Relaxed surfaces of PtBe3 (I4/mmm)

Miller indices refer to the conventional cell with roughly a = 3.3 Å, c = 6.9 Å. A slab's termination, or an adsorbate's site, needn't be the most stable one. Unless it was free, the lattice is the bulk crystal's, which may come from another functional.

A (112) slab (12 Be and 4 Pt atoms), relaxed in RPBE:
16
Lattice="4.304 0 0 0 4.779 0 0 0 20.1822" pbc="T T F"
Be 1.508 0 7.016
Be 3.436 1.282 7.115
Be 3.436 3.497 7.115
Pt 1.319 2.39 7.361
Pt 0.122 0 8.915
Be 2.228 1.174 9.177
Be 4.175 2.39 9.219
Be 2.228 3.605 9.177
Be 3.106 0 10.963
Be 0.749 1.215 11.005
Be 0.749 3.564 11.005
Pt 2.855 2.39 11.268
Pt 1.659 0 12.822
Be 3.845 1.107 13.068
Be 3.845 3.672 13.068
Be 1.47 2.39 13.166

A (112) slab with H added as an adsorbate (24 Be, 1 H and 8 Pt atoms), relaxed in RPBE with the first 16 atoms held:
33
Lattice="4.304 4.779 0 -4.304 4.779 0 0 0 20.1822" pbc="T T F"
Be -2.796 4.779 5.766
Be 1.508 4.779 5.766
Be -0.868 1.282 5.865
Be -0.868 3.497 5.865
Be -0.868 6.062 5.865
Be -0.868 8.276 5.865
Pt 1.319 2.39 6.111
Pt 1.319 7.169 6.111
Pt -4.182 4.779 7.665
Pt 0.122 4.779 7.665
Be -2.076 3.605 7.927
Be 2.228 3.605 7.927
Be -2.076 5.953 7.927
Be 2.228 5.953 7.927
Be -0.129 2.39 7.969
Be -0.129 7.169 7.969
Be -1.207 4.782 9.687
Be 3.097 4.779 9.687
Be 0.769 1.211 9.793
Be 0.769 3.57 9.793
Be 0.763 6 9.764
Be 0.763 8.339 9.764
Pt -1.43 2.391 9.99
Pt -1.426 7.17 10.06
Pt -2.577 4.748 11.578
Pt 1.727 4.813 11.578
Be -0.4 1.164 11.85
Be -0.4 3.618 11.85
Be -0.432 5.831 11.819
Be -0.432 8.509 11.819
Be 1.534 7.17 11.923
Be 1.529 2.391 12.006
H 0.139 2.39 12.719

A (112) slab with H added as an adsorbate (24 Be, 1 H and 8 Pt atoms), relaxed in RPBE with the first 16 atoms held:
33
Lattice="4.304 4.779 0 -4.304 4.779 0 0 0 20.1822" pbc="T T F"
Be -2.796 4.779 5.766
Be 1.508 4.779 5.766
Be -0.868 1.282 5.865
Be -0.868 3.497 5.865
Be -0.868 6.062 5.865
Be -0.868 8.276 5.865
Pt 1.319 2.39 6.111
Pt 1.319 7.169 6.111
Pt -4.182 4.779 7.665
Pt 0.122 4.779 7.665
Be -2.076 3.605 7.927
Be 2.228 3.605 7.927
Be -2.076 5.953 7.927
Be 2.228 5.953 7.927
Be -0.129 2.39 7.969
Be -0.129 7.169 7.969
Be -1.223 4.78 9.696
Be 3.067 4.78 9.671
Be 0.77 1.207 9.774
Be 0.756 3.576 9.755
Be 0.756 5.984 9.754
Be 0.77 8.354 9.775
Pt -1.424 2.388 10.026
Pt -1.425 7.173 10.026
Pt -2.633 4.781 11.639
Pt 1.705 4.781 11.562
Be -0.453 1.116 11.834
Be -0.397 3.664 11.819
Be -0.396 5.899 11.819
Be -0.453 8.446 11.834
Be 1.438 2.408 11.884
Be 1.438 7.154 11.884
H -1.232 4.781 12.769

A (112) slab (24 Be and 8 Pt atoms), relaxed in RPBE with the first 16 atoms held:
32
Lattice="4.304 4.779 0 -4.304 4.779 0 0 0 20.1822" pbc="T T F"
Be -2.796 4.779 5.766
Be 1.508 4.779 5.766
Be -0.868 1.282 5.865
Be -0.868 3.497 5.865
Be -0.868 6.062 5.865
Be -0.868 8.276 5.865
Pt 1.319 2.39 6.111
Pt 1.319 7.169 6.111
Pt -4.182 4.779 7.665
Pt 0.122 4.779 7.665
Be -2.076 3.605 7.927
Be 2.228 3.605 7.927
Be -2.076 5.953 7.927
Be 2.228 5.953 7.927
Be -0.129 2.39 7.969
Be -0.129 7.169 7.969
Be -1.2 4.78 9.712
Be 3.104 4.781 9.712
Be 0.755 1.216 9.762
Be 0.755 3.565 9.762
Be 0.756 5.992 9.763
Be 0.755 8.347 9.763
Pt -1.444 2.391 10.024
Pt -1.44 7.17 10.019
Pt -2.628 4.779 11.577
Pt 1.676 4.781 11.577
Be -0.444 1.107 11.824
Be -0.444 3.674 11.824
Be -0.446 5.888 11.828
Be -0.445 8.452 11.828
Be 1.499 2.391 11.938
Be 1.496 7.17 11.94
